Relaxed crystal structures

Sr2CoRuO6 (P-1), relaxed in r2SCAN:
{"group": "P-1", "cell": {"a": 5.465, "b": 5.545, "c": 9.522, "alpha": 75.16, "beta": 73.36, "gamma": 60.67}, "sites": [["Sr", "2i", 0.1171, 0.1288, 0.6226], ["Sr", "2i", 0.3674, 0.3792, 0.8721], ["Co", "1a", 0, 0, 0], ["Co", "1h", 0.5, 0.5, 0.5], ["Ru", "2i", 0.2623, 0.2474, 0.2482], ["O", "2i", 0.1202, 0.6361, 0.6426], ["O", "2i", 0.1614, 0.6128, 0.1285], ["O", "2i", 0.1796, 0.123, 0.1073], ["O", "2i", 0.3358, 0.8791, 0.8569], ["O", "2i", 0.3526, 0.3822, 0.3916], ["O", "2i", 0.373, 0.8833, 0.3702]]}

Sr2CoFeO6 (Fm-3m), relaxed in r2SCAN:
{"group": "Fm-3m", "cell": {"a": 7.625}, "sites": [["Sr", "8c", 0.25, 0.25, 0.25], ["Co", "4a", 0, 0, 0], ["Fe", "4b", 0.5, 0.5, 0.5], ["O", "24e", 0.2548, 0, 0]]}

Sr2CoOsO6 (P-1), relaxed in r2SCAN:
{"group": "P-1", "cell": {"a": 5.505, "b": 5.512, "c": 9.69, "alpha": 90.94, "beta": 103.07, "gamma": 118.56}, "sites": [["Sr", "2i", 0.2595, 0.1285, 0.4012], ["Sr", "2i", 0.4056, 0.6976, 0.1413], ["Co", "1a", 0, 0, 0], ["Co", "1g", 0, 0.5, 0.5], ["Os", "2i", 0.2167, 0.6196, 0.7709], ["O", "2i", 0.1576, 0.8438, 0.8972], ["O", "2i", 0.1695, 0.357, 0.9028], ["O", "2i", 0.1896, 0.5876, 0.3493], ["O", "2i", 0.2381, 0.859, 0.6146], ["O", "2i", 0.2517, 0.3976, 0.6213], ["O", "2i", 0.3718, 0.1708, 0.1632]]}

Sr2CoFeO6 (R-3m), relaxed in r2SCAN:
{"group": "R-3m", "cell": {"a": 5.415, "c": 27.011}, "sites": [["Sr", "6c", 0, 0, 0.1274], ["Sr", "6c", 0, 0, 0.2881], ["Co", "3a", 0, 0, 0], ["Co", "3b", 0, 0, 0.5], ["Fe", "6c", 0, 0, 0.4108], ["O", "18h", 0.154, 0.846, 0.4562], ["O", "18h", 0.8298, 0.1702, 0.959]]}

Sr2CoRuO6 (C2/m), relaxed in r2SCAN+U:
{"group": "C2/m", "cell": {"a": 9.566, "b": 5.56, "c": 9.69, "beta": 107.35}, "sites": [["Sr", "4i", 0.1278, 0, 0.4009], ["Sr", "4i", 0.297, 0, 0.8561], ["Co", "2a", 0, 0, 0], ["Co", "2d", 0, 0.5, 0.5], ["Ru", "4i", 0.389, 0, 0.2275], ["O", "4i", 0.1749, 0, 0.1575], ["O", "4i", 0.4068, 0, 0.6497], ["O", "8j", 0.0894, 0.2561, 0.9012], ["O", "8j", 0.1262, 0.2666, 0.62]]}

Sr2CoRuO6 (P1), relaxed in r2SCAN:
{"group": "P1", "cell": {"a": 5.5, "b": 5.538, "c": 9.723, "alpha": 86.89, "beta": 74.12, "gamma": 60.4}, "sites": [["Sr", "1a", 0, 0, 0], ["Sr", "1a", 0.1644, 0.4264, 0.2543], ["Sr", "1a", 0.3364, 0.819, 0.5163], ["Sr", "1a", 0.5236, 0.2228, 0.737], ["Co", "1a", 0.7526, 0.1246, 0.3911], ["Co", "1a", 0.9593, 0.4963, 0.6009], ["Ru", "1a", 0.5541, 0.7466, 0.1476], ["Ru", "1a", 0.7668, 0.6056, 0.8676], ["O", "1a", 0.0309, 0.6929, 0.728], ["O", "1a", 0.1462, 0.9749, 0.2285], ["O", "1a", 0.3595, 0.2645, 0.5129], ["O", "1a", 0.4924, 0.5239, 0.0148], ["O", "1a", 0.5312, 0.9802, 0.973], ["O", "1a", 0.5639, 0.701, 0.7219], ["O", "1a", 0.6074, 0.4884, 0.2839], ["O", "1a", 0.6535, 0.9645, 0.2398], ["O", "1a", 0.8677, 0.2852, 0.5015], ["O", "1a", 0.9092, 0.7604, 0.4687], ["O", "1a", 0.9686, 0.5184, 0.02], ["O", "1a", 0.9965, 0.2383, 0.7645]]}
